Relaxed surfaces of ZrNbTc (I4mm)

Miller indices refer to the conventional cell with roughly a = 3.3 Å, c = 10.3 Å. A slab's termination, or an adsorbate's site, needn't be the most stable one. Unless it was free, the lattice is the bulk crystal's, which may come from another functional.

A (001) slab (2 Nb, 2 Tc and 2 Zr atoms), relaxed in RPBE with the first 3 atoms held:
6
Lattice="3.2671 0 0 0 3.2671 0 0 0 23.3651" pbc="T T F"
Zr 0 0 6.33
Tc 1.634 1.634 7.924
Nb 0 0 9.452
Zr 1.634 1.634 11.466
Tc 0 0 13.211
Nb 1.634 1.634 14.598

A (001) slab with C added as an adsorbate (1 C, 8 Nb, 8 Tc and 8 Zr atoms), relaxed in RPBE with the first 12 atoms held:
25
Lattice="6.5341 0 0 0 6.5341 0 0 0 23.3651" pbc="T T F"
Nb 1.634 1.634 6.316
Nb 4.901 1.634 6.316
Nb 1.634 4.901 6.316
Nb 4.901 4.901 6.316
Tc 0 0 7.702
Tc 3.267 0 7.702
Tc 0 3.267 7.702
Tc 3.267 3.267 7.702
Zr 1.634 1.634 9.452
Zr 4.901 1.634 9.452
Zr 1.634 4.901 9.452
Zr 4.901 4.901 9.452
Nb 3.278 3.278 11.43
Nb 6.524 3.279 11.43
Nb 3.279 6.524 11.43
Nb 6.523 6.523 11.429
Tc 1.634 1.634 12.829
Tc 4.903 1.635 12.968
Tc 1.635 4.903 12.968
Tc 4.902 4.902 12.951
Zr 0.057 0.057 14.606
Zr 3.215 0.057 14.604
Zr 0.057 3.215 14.604
Zr 3.212 3.212 14.603
C 1.634 1.634 15.113

A (001) slab with C added as an adsorbate (1 C, 8 Nb, 8 Tc and 8 Zr atoms), relaxed in RPBE with the first 12 atoms held:
25
Lattice="6.5341 0 0 0 6.5341 0 0 0 23.3651" pbc="T T F"
Zr 0 0 6.33
Zr 3.267 0 6.33
Zr 0 3.267 6.33
Zr 3.267 3.267 6.33
Tc 1.634 1.634 7.924
Tc 4.901 1.634 7.924
Tc 1.634 4.901 7.924
Tc 4.901 4.901 7.924
Nb 0 0 9.452
Nb 3.267 0 9.452
Nb 0 3.267 9.452
Nb 3.267 3.267 9.452
Zr 1.656 1.656 11.445
Zr 4.878 1.656 11.445
Zr 1.656 4.878 11.445
Zr 4.878 4.878 11.445
Tc 0 0 12.972
Tc 3.267 0 13.208
Tc 0 3.267 13.208
Tc 3.267 3.267 13.179
Nb 1.52 1.52 14.629
Nb 5.014 1.52 14.629
Nb 1.52 5.014 14.629
Nb 5.014 5.014 14.629
C 0 0 15.184

A (001) slab (8 Nb, 8 Tc and 8 Zr atoms), relaxed in RPBE with the first 12 atoms held:
24
Lattice="6.5341 0 0 0 6.5341 0 0 0 23.3651" pbc="T T F"
Zr 0 0 6.33
Zr 3.267 0 6.33
Zr 0 3.267 6.33
Zr 3.267 3.267 6.33
Tc 1.634 1.634 7.924
Tc 4.901 1.634 7.924
Tc 1.634 4.901 7.924
Tc 4.901 4.901 7.924
Nb 0 0 9.452
Nb 3.267 0 9.452
Nb 0 3.267 9.452
Nb 3.267 3.267 9.452
Zr 1.634 1.634 11.457
Zr 4.901 1.634 11.457
Zr 1.634 4.901 11.457
Zr 4.901 4.901 11.457
Tc 0 0 13.206
Tc 3.267 0 13.207
Tc 0 3.267 13.207
Tc 3.267 3.267 13.207
Nb 1.633 1.633 14.59
Nb 4.901 1.633 14.59
Nb 1.633 4.901 14.59
Nb 4.901 4.901 14.59

A (001) slab with O added as an adsorbate (8 Nb, 1 O, 8 Tc and 8 Zr atoms), relaxed in RPBE with the first 12 atoms held:
25
Lattice="6.5341 0 0 0 6.5341 0 0 0 23.3651" pbc="T T F"
Nb 1.634 1.634 6.316
Nb 4.901 1.634 6.316
Nb 1.634 4.901 6.316
Nb 4.901 4.901 6.316
Tc 0 0 7.702
Tc 3.267 0 7.702
Tc 0 3.267 7.702
Tc 3.267 3.267 7.702
Zr 1.634 1.634 9.452
Zr 4.901 1.634 9.452
Zr 1.634 4.901 9.452
Zr 4.901 4.901 9.452
Nb 3.278 3.278 11.436
Nb 6.523 3.278 11.436
Nb 3.278 6.523 11.436
Nb 6.523 6.523 11.436
Tc 1.634 1.634 12.858
Tc 4.901 1.634 12.976
Tc 1.634 4.901 12.976
Tc 4.901 4.901 12.965
Zr 0.029 0.029 14.588
Zr 3.238 0.029 14.588
Zr 0.029 3.238 14.588
Zr 3.238 3.238 14.588
O 1.634 1.634 15.148

A (001) slab with O added as an adsorbate (8 Nb, 1 O, 8 Tc and 8 Zr atoms), relaxed in RPBE with the first 12 atoms held:
25
Lattice="6.5341 0 0 0 6.5341 0 0 0 23.3651" pbc="T T F"
Nb 1.634 1.634 6.316
Nb 4.901 1.634 6.316
Nb 1.634 4.901 6.316
Nb 4.901 4.901 6.316
Tc 0 0 7.702
Tc 3.267 0 7.702
Tc 0 3.267 7.702
Tc 3.267 3.267 7.702
Zr 1.634 1.634 9.452
Zr 4.901 1.634 9.452
Zr 1.634 4.901 9.452
Zr 4.901 4.901 9.452
Nb 3.267 0.012 11.394
Nb 3.267 3.256 11.394
Nb 0 0.012 11.464
Nb 0 3.256 11.464
Tc 1.628 4.901 12.919
Tc 4.907 4.901 12.919
Tc 1.639 1.634 12.959
Tc 4.895 1.634 12.959
Zr 3.267 0.014 14.457
Zr 3.267 3.253 14.457
Zr 0 3.398 14.754
Zr 0 6.403 14.754
O 0 4.901 16.083
